Tetragonal KScF4 from first principles

KScF4 was built from CsGaF4 (I-4m2; itself a randomly generated crystal) by replacing Cs by K, then replacing Ga by Sc.

The geometry is from PBE (our DFT code, 420 eV cutoff) under symmetry constraints. Single-point runs followed with G0W0@PBE (VASP) and PBEsol+SOC (GPAW). Values from the machine-learned potential PET-MAD-S 1.6 follow a separate relaxation.

A machine-learned potential finds that this structure, once disturbed, distorts and gains at least 83 meV per atom. The G0W0@PBE gap is rough, as its k-mesh is coarse.

{"space_group": "I-4m2 (No. 119)", "abc_angstrom": [7.786, 7.786, 3.489], "angles": [90, 90, 90], "sites": [["F", "8i", 0.2143, 0, 0.2226], ["Sc", "2b", 0, 0, 0.5], ["K", "2c", 0, 0.5, 0.25]]}

K has 8 F at 2.77 to 2.89 Å; Sc has 4 F at 1.93 Å.

At 0 K, PBE finds it unstable, with imaginary vibration at the zone centre (down to 127i cm⁻¹).

Property | Method and value
Band gap (eV) | PBE gives 6.13, G0W0@PBE gives 10.37, PBEsol+SOC gives 6.05
Formation energy (eV/atom) | PBE gives −3.461, PET-MAD-S 1.6 gives −3.742
Volume per atom (Å³) | PBE gives 17.62, PET-MAD-S 1.6 gives 16.14
Harmonic-mean electron mass (m_e) | PBE gives 2.388, PBEsol+SOC gives 2.121
Harmonic-mean hole mass (m_e) | PBE gives 3.80, PBEsol+SOC gives 4.00
Mean electronic permittivity | PBE gives 2.05

In PBE the gap is direct; the valence edge is mainly F p; the conduction edge is mainly Sc d.

Computing times, on virtual CPUs of a shared Intel Xeon (Granite Rapids) server
Method | k-points | One run
PBE (our DFT code) | 7×7×7 | 25 s on 1 CPU
PBEsol+SOC (GPAW) | 7×7×7 | not given
revTPSS (VASP) | 7×7×7 | not given
HSE03 (VASP) | 4×4×4 | not given
G0W0@PBE (VASP) | 3×3×3 | not given
PET-MAD-S 1.6 | n/a | under 1 s on 1 CPU
One run is the wall time to compute the 6-atom cell from scratch, at fixed geometry with those k-points, plus any analysis of its bands, orbitals and charges, which differs between methods.